Relaxed crystal structures

Fe2O3 (P-31c), relaxed in r2SCAN+U:
{"group": "P-31c", "cell": {"a": 5.018, "c": 9.408}, "sites": [["Fe", "2a", 0, 0, 0.25], ["Fe", "2c", "1/3", "2/3", 0.25], ["Fe", "4f", "1/3", "2/3", 0.9585], ["O", "12i", 0.3249, 0.979, 0.1251]]}

Fe2O3 (P-31c), relaxed in r2SCAN+U:
{"group": "P-31c", "cell": {"a": 5.034, "c": 18.569}, "sites": [["Fe", "2a", 0, 0, 0.25], ["Fe", "2c", "1/3", "2/3", 0.25], ["Fe", "4e", 0, 0, 0.1048], ["Fe", "4f", "2/3", "1/3", 0.1419], ["Fe", "4f", "1/3", "2/3", 0.0166], ["O", "12i", 0.3611, 0.0296, 0.0615], ["O", "12i", 0.679, 0.9904, 0.1864]]}

Fe2O3 (P-31c), relaxed in HSE06:
{"group": "P-31c", "cell": {"a": 5.016, "c": 18.513}, "sites": [["Fe", "2a", 0, 0, 0.25], ["Fe", "2c", "1/3", "2/3", 0.25], ["Fe", "4e", 0, 0, 0.1044], ["Fe", "4f", "2/3", "1/3", 0.1424], ["Fe", "4f", "1/3", "2/3", 0.0168], ["O", "12i", 0.3604, 0.0289, 0.0615], ["O", "12i", 0.6792, 0.9911, 0.1866]]}
